Relaxed structures from a DFT study of the reaction SiH2(g) + H* → SiH3* (insertion in a surface bond) at a surface Si atom on H-covered Si(001)-2×1, with one Ge atom just under the site

They can include metastable forms and reference structures, such as a clean host or a free molecule. Learned potentials proposed many of the starting structures, and made any amorphous part.

A slab (GeH50Si112), relaxed in r2SCAN+rVV10 with the first 64 atoms held:
163
Lattice="15.3748 0 0 0 15.3748 0 0 0 27.5" pbc="T T F"
H 1.922 0.789 6
H 5.766 0.789 6
H 9.609 0.789 6
H 13.453 0.789 6
H 1.922 3.055 6
H 5.766 3.055 6
H 9.609 3.055 6
H 13.453 3.055 6
H 1.922 4.633 6
H 5.766 4.633 6
H 9.609 4.633 6
H 13.453 4.633 6
H 1.922 6.899 6
H 5.766 6.899 6
H 9.609 6.899 6
H 13.453 6.899 6
H 1.922 8.476 6
H 5.766 8.476 6
H 9.609 8.476 6
H 13.453 8.476 6
H 1.922 10.742 6
H 5.766 10.742 6
H 9.609 10.742 6
H 13.453 10.742 6
H 1.922 12.32 6
H 5.766 12.32 6
H 9.609 12.32 6
H 13.453 12.32 6
H 1.922 14.586 6
H 5.766 14.586 6
H 9.609 14.586 6
H 13.453 14.586 6
Si 1.922 1.922 6.968
Si 5.766 1.922 6.968
Si 9.609 1.922 6.968
Si 13.453 1.922 6.968
Si 1.922 5.766 6.968
Si 5.766 5.766 6.968
Si 9.609 5.766 6.968
Si 13.453 5.766 6.968
Si 1.922 9.609 6.968
Si 5.766 9.609 6.968
Si 9.609 9.609 6.968
Si 13.453 9.609 6.968
Si 1.922 13.453 6.968
Si 5.766 13.453 6.968
Si 9.609 13.453 6.968
Si 13.453 13.453 6.968
Si 0 1.922 8.327
Si 3.844 1.922 8.327
Si 7.687 1.922 8.327
Si 11.531 1.922 8.327
Si 0 5.766 8.327
Si 3.844 5.766 8.327
Si 7.687 5.766 8.327
Si 11.531 5.766 8.327
Si 0 9.609 8.327
Si 3.844 9.609 8.327
Si 7.687 9.609 8.327
Si 11.531 9.609 8.327
Si 0 13.453 8.327
Si 3.844 13.453 8.327
Si 7.687 13.453 8.327
Si 11.531 13.453 8.327
Si 3.878 0 9.685
Si 7.655 0 9.685
Si 11.564 0 9.684
Si 15.343 0 9.684
Si 3.874 3.843 9.683
Si 7.654 3.844 9.685
Si 11.564 3.843 9.683
Si 15.341 3.843 9.684
Si 3.874 7.688 9.683
Si 7.654 7.687 9.686
Si 11.563 7.688 9.684
Si 15.34 7.688 9.684
Si 3.878 11.53 9.685
Si 7.655 11.531 9.685
Si 11.566 11.532 9.682
Si 15.344 11.531 9.684
Si 1.923 0 10.958
Si 9.611 0.001 10.959
Si 1.92 3.843 10.958
Si 9.61 3.843 10.958
Si 1.92 7.688 10.958
Si 9.61 7.688 10.96
Si 1.924 11.53 10.959
Si 9.612 11.532 10.956
Si 5.767 0.001 11.127
Si 13.454 -0.001 11.125
Si 5.762 3.841 11.125
Si 13.452 3.843 11.125
Si 5.761 7.69 11.124
Si 13.451 7.687 11.126
Si 5.767 11.529 11.129
Si 13.455 11.533 11.123
Si 1.922 1.922 12.275
Si 9.612 1.922 12.276
Si 1.912 5.765 12.272
Si 9.621 5.764 12.27
Si 1.924 9.609 12.276
Si 9.613 9.612 12.273
Si 1.923 13.453 12.274
Si 9.612 13.453 12.273
Si 5.767 1.923 12.532
Si 13.454 1.92 12.526
Si 5.734 5.766 12.516
Si 13.45 5.764 12.527
Si 5.767 9.606 12.534
Si 13.455 9.612 12.524
Si 5.766 13.453 12.528
Si 13.454 13.453 12.527
Si 0.109 1.921 13.767
Si 3.734 1.922 13.77
Si 7.8 1.915 13.771
Si 11.426 1.919 13.768
Si 0.103 5.764 13.767
Si 3.719 5.766 13.767
Ge 7.779 5.766 13.795
Si 11.422 5.762 13.77
Si 0.108 9.611 13.765
Si 3.734 9.608 13.773
Si 7.804 9.615 13.767
Si 11.427 9.615 13.765
Si 0.11 13.453 13.767
Si 3.735 13.453 13.768
Si 7.798 13.453 13.764
Si 11.423 13.452 13.768
Si 0.717 -0.001 14.987
Si 3.126 0 14.988
Si 0.713 3.843 14.988
Si 3.121 3.844 14.989
Si 8.42 3.81 15.018
Si 10.825 3.838 14.994
Si 0.708 7.688 14.985
Si 3.115 7.687 14.99
Si 8.421 7.723 15.027
Si 10.826 7.692 14.985
Si 0.717 11.531 14.987
Si 3.125 11.532 14.989
Si 8.405 11.537 14.986
Si 10.814 11.532 14.989
Si 8.408 15.369 14.987
Si 10.816 15.373 14.987
H 0.181 -0.001 16.381
H 3.661 0 16.382
H 0.176 3.842 16.381
H 7.891 3.796 16.414
H 11.374 3.84 16.383
H 3.659 3.851 16.382
H 0.172 7.689 16.378
H 3.638 7.679 16.387
H 11.373 7.691 16.375
H 0.18 11.531 16.38
H 3.658 11.535 16.384
H 7.866 11.54 16.378
H 11.345 11.527 16.384
H 7.872 15.369 16.38
H 11.352 15.373 16.381
Si 7.634 7.755 17.226
H 6.153 7.876 17.243
H 8.022 6.502 17.924
H 8.215 8.906 17.963

A slab (GeH50Si112), relaxed in r2SCAN+rVV10 with the first 64 atoms held:
163
Lattice="15.3748 0 0 0 15.3748 0 0 0 27.5" pbc="T T F"
H 1.922 0.789 6
H 5.766 0.789 6
H 9.609 0.789 6
H 13.453 0.789 6
H 1.922 3.055 6
H 5.766 3.055 6
H 9.609 3.055 6
H 13.453 3.055 6
H 1.922 4.633 6
H 5.766 4.633 6
H 9.609 4.633 6
H 13.453 4.633 6
H 1.922 6.899 6
H 5.766 6.899 6
H 9.609 6.899 6
H 13.453 6.899 6
H 1.922 8.476 6
H 5.766 8.476 6
H 9.609 8.476 6
H 13.453 8.476 6
H 1.922 10.742 6
H 5.766 10.742 6
H 9.609 10.742 6
H 13.453 10.742 6
H 1.922 12.32 6
H 5.766 12.32 6
H 9.609 12.32 6
H 13.453 12.32 6
H 1.922 14.586 6
H 5.766 14.586 6
H 9.609 14.586 6
H 13.453 14.586 6
Si 1.922 1.922 6.968
Si 5.766 1.922 6.968
Si 9.609 1.922 6.968
Si 13.453 1.922 6.968
Si 1.922 5.766 6.968
Si 5.766 5.766 6.968
Si 9.609 5.766 6.968
Si 13.453 5.766 6.968
Si 1.922 9.609 6.968
Si 5.766 9.609 6.968
Si 9.609 9.609 6.968
Si 13.453 9.609 6.968
Si 1.922 13.453 6.968
Si 5.766 13.453 6.968
Si 9.609 13.453 6.968
Si 13.453 13.453 6.968
Si 0 1.922 8.327
Si 3.844 1.922 8.327
Si 7.687 1.922 8.327
Si 11.531 1.922 8.327
Si 0 5.766 8.327
Si 3.844 5.766 8.327
Si 7.687 5.766 8.327
Si 11.531 5.766 8.327
Si 0 9.609 8.327
Si 3.844 9.609 8.327
Si 7.687 9.609 8.327
Si 11.531 9.609 8.327
Si 0 13.453 8.327
Si 3.844 13.453 8.327
Si 7.687 13.453 8.327
Si 11.531 13.453 8.327
Si 3.878 0 9.685
Si 7.656 0 9.685
Si 11.565 0 9.684
Si 15.343 0 9.683
Si 3.874 3.843 9.683
Si 7.653 3.843 9.684
Si 11.564 3.843 9.684
Si 15.34 3.844 9.684
Si 3.874 7.688 9.683
Si 7.655 7.687 9.685
Si 11.564 7.688 9.684
Si 15.341 7.688 9.684
Si 3.878 11.531 9.685
Si 7.655 11.531 9.684
Si 11.565 11.531 9.684
Si 15.343 11.531 9.684
Si 1.923 0 10.958
Si 9.611 0.001 10.959
Si 1.919 3.844 10.958
Si 9.609 3.841 10.956
Si 1.92 7.688 10.959
Si 9.61 7.688 10.961
Si 1.923 11.531 10.958
Si 9.611 11.531 10.958
Si 5.767 0.001 11.128
Si 13.455 -0.001 11.124
Si 5.762 3.84 11.123
Si 13.452 3.845 11.128
Si 5.763 7.69 11.124
Si 13.453 7.687 11.127
Si 5.767 11.531 11.126
Si 13.454 11.531 11.125
Si 1.923 1.922 12.274
Si 9.612 1.923 12.277
Si 1.91 5.766 12.275
Si 9.618 5.762 12.267
Si 1.923 9.609 12.275
Si 9.613 9.61 12.277
Si 1.924 13.453 12.274
Si 9.611 13.453 12.272
Si 5.768 1.923 12.531
Si 13.456 1.92 12.525
Si 5.736 5.764 12.513
Si 13.451 5.767 12.532
Si 5.768 9.61 12.53
Si 13.455 9.609 12.528
Si 5.767 13.453 12.528
Si 13.455 13.453 12.526
Si 0.11 1.921 13.766
Si 3.735 1.922 13.768
Si 7.801 1.916 13.772
Si 11.428 1.921 13.767
Si 0.104 5.767 13.775
Si 3.722 5.764 13.764
Ge 7.778 5.763 13.795
Si 11.417 5.766 13.764
Si 0.111 9.609 13.769
Si 3.736 9.611 13.767
Si 7.801 9.62 13.771
Si 11.426 9.611 13.769
Si 0.111 13.453 13.767
Si 3.736 13.453 13.768
Si 7.8 13.453 13.766
Si 11.425 13.453 13.765
Si 0.718 0 14.987
Si 3.127 0 14.987
Si 10.818 -0.001 14.986
Si 0.716 3.841 14.988
Si 3.123 3.843 14.987
Si 8.423 3.811 15.018
Si 10.828 3.84 14.992
Si 0.723 7.689 14.99
Si 3.129 7.688 14.985
Si 8.423 7.721 15.009
Si 10.828 7.691 15.001
Si 0.718 11.532 14.988
Si 3.127 11.531 14.988
Si 8.41 11.538 14.989
Si 10.819 11.534 14.989
Si 8.41 15.37 14.987
H 0.182 0 16.38
H 3.662 0.001 16.381
H 0.186 3.833 16.384
H 3.659 3.847 16.38
H 7.895 3.804 16.415
H 11.38 3.843 16.38
H 0.203 7.694 16.389
H 3.666 7.684 16.378
H 7.897 7.726 16.407
H 0.181 11.531 16.381
H 3.663 11.532 16.382
H 7.872 11.538 16.382
H 11.359 11.542 16.381
H 7.875 15.37 16.381
H 11.355 15.372 16.379
H 13.111 7.35 17.177
Si 11.647 7.609 17.188
H 10.972 6.508 17.923
H 11.392 8.886 17.904

A slab (GeH50Si112), relaxed in r2SCAN+rVV10 with the first 64 atoms held:
163
Lattice="15.3748 0 0 0 15.3748 0 0 0 27.5" pbc="T T F"
H 1.922 0.789 6
H 5.766 0.789 6
H 9.609 0.789 6
H 13.453 0.789 6
H 1.922 3.055 6
H 5.766 3.055 6
H 9.609 3.055 6
H 13.453 3.055 6
H 1.922 4.633 6
H 5.766 4.633 6
H 9.609 4.633 6
H 13.453 4.633 6
H 1.922 6.899 6
H 5.766 6.899 6
H 9.609 6.899 6
H 13.453 6.899 6
H 1.922 8.476 6
H 5.766 8.476 6
H 9.609 8.476 6
H 13.453 8.476 6
H 1.922 10.742 6
H 5.766 10.742 6
H 9.609 10.742 6
H 13.453 10.742 6
H 1.922 12.32 6
H 5.766 12.32 6
H 9.609 12.32 6
H 13.453 12.32 6
H 1.922 14.586 6
H 5.766 14.586 6
H 9.609 14.586 6
H 13.453 14.586 6
Si 1.922 1.922 6.968
Si 5.766 1.922 6.968
Si 9.609 1.922 6.968
Si 13.453 1.922 6.968
Si 1.922 5.766 6.968
Si 5.766 5.766 6.968
Si 9.609 5.766 6.968
Si 13.453 5.766 6.968
Si 1.922 9.609 6.968
Si 5.766 9.609 6.968
Si 9.609 9.609 6.968
Si 13.453 9.609 6.968
Si 1.922 13.453 6.968
Si 5.766 13.453 6.968
Si 9.609 13.453 6.968
Si 13.453 13.453 6.968
Si 0 1.922 8.327
Si 3.844 1.922 8.327
Si 7.687 1.922 8.327
Si 11.531 1.922 8.327
Si 0 5.766 8.327
Si 3.844 5.766 8.327
Si 7.687 5.766 8.327
Si 11.531 5.766 8.327
Si 0 9.609 8.327
Si 3.844 9.609 8.327
Si 7.687 9.609 8.327
Si 11.531 9.609 8.327
Si 0 13.453 8.327
Si 3.844 13.453 8.327
Si 7.687 13.453 8.327
Si 11.531 13.453 8.327
Si 3.877 0 9.684
Si 7.655 0 9.685
Si 11.565 0 9.684
Si 15.343 0 9.684
Si 3.874 3.843 9.683
Si 7.654 3.844 9.685
Si 11.564 3.843 9.683
Si 15.341 3.843 9.684
Si 3.874 7.688 9.683
Si 7.654 7.687 9.686
Si 11.563 7.688 9.684
Si 15.34 7.688 9.684
Si 3.878 11.531 9.685
Si 7.655 11.531 9.685
Si 11.565 11.531 9.682
Si 15.344 11.531 9.683
Si 1.923 0 10.958
Si 9.611 0.001 10.958
Si 1.92 3.843 10.958
Si 9.611 3.842 10.958
Si 1.92 7.688 10.958
Si 9.61 7.688 10.96
Si 1.923 11.531 10.959
Si 9.611 11.532 10.956
Si 5.766 0.001 11.127
Si 13.454 -0.001 11.124
Si 5.762 3.842 11.125
Si 13.452 3.843 11.125
Si 5.762 7.69 11.124
Si 13.451 7.687 11.126
Si 5.767 11.529 11.129
Si 13.454 11.533 11.123
Si 1.922 1.922 12.274
Si 9.612 1.922 12.276
Si 1.912 5.765 12.273
Si 9.622 5.764 12.27
Si 1.923 9.609 12.275
Si 9.613 9.612 12.274
Si 1.923 13.453 12.274
Si 9.611 13.453 12.272
Si 5.766 1.923 12.531
Si 13.454 1.92 12.526
Si 5.734 5.767 12.517
Si 13.45 5.764 12.528
Si 5.767 9.607 12.533
Si 13.454 9.612 12.524
Si 5.766 13.453 12.528
Si 13.454 13.453 12.526
Si 0.109 1.921 13.767
Si 3.734 1.922 13.769
Si 7.8 1.915 13.771
Si 11.426 1.92 13.768
Si 0.103 5.764 13.768
Si 3.719 5.766 13.769
Ge 7.78 5.765 13.793
Si 11.422 5.763 13.771
Si 0.108 9.611 13.765
Si 3.734 9.608 13.772
Si 7.803 9.615 13.768
Si 11.426 9.615 13.765
Si 0.11 13.453 13.767
Si 3.735 13.453 13.769
Si 7.798 13.453 13.764
Si 11.423 13.453 13.766
Si 0.717 0 14.987
Si 3.126 0 14.988
Si 0.713 3.843 14.988
Si 3.121 3.843 14.989
Si 8.419 3.81 15.017
Si 10.824 3.838 14.994
Si 0.708 7.688 14.985
Si 3.114 7.688 14.99
Si 8.42 7.721 15.025
Si 10.825 7.694 14.985
Si 0.717 11.531 14.987
Si 3.126 11.531 14.989
Si 8.406 11.537 14.986
Si 10.814 11.533 14.989
Si 8.408 15.369 14.987
Si 10.816 15.373 14.987
H 0.181 -0.001 16.381
H 3.66 0 16.382
H 0.176 3.841 16.381
H 3.657 3.847 16.382
H 7.889 3.796 16.413
H 11.373 3.839 16.383
H 0.171 7.689 16.378
H 3.637 7.683 16.387
H 11.372 7.694 16.375
H 0.181 11.531 16.381
H 3.66 11.532 16.383
H 7.867 11.54 16.379
H 11.351 11.533 16.382
H 7.872 15.369 16.38
H 11.352 15.372 16.381
Si 7.629 7.736 17.221
H 6.142 7.781 17.234
H 8.077 6.51 17.932
H 8.148 8.925 17.947
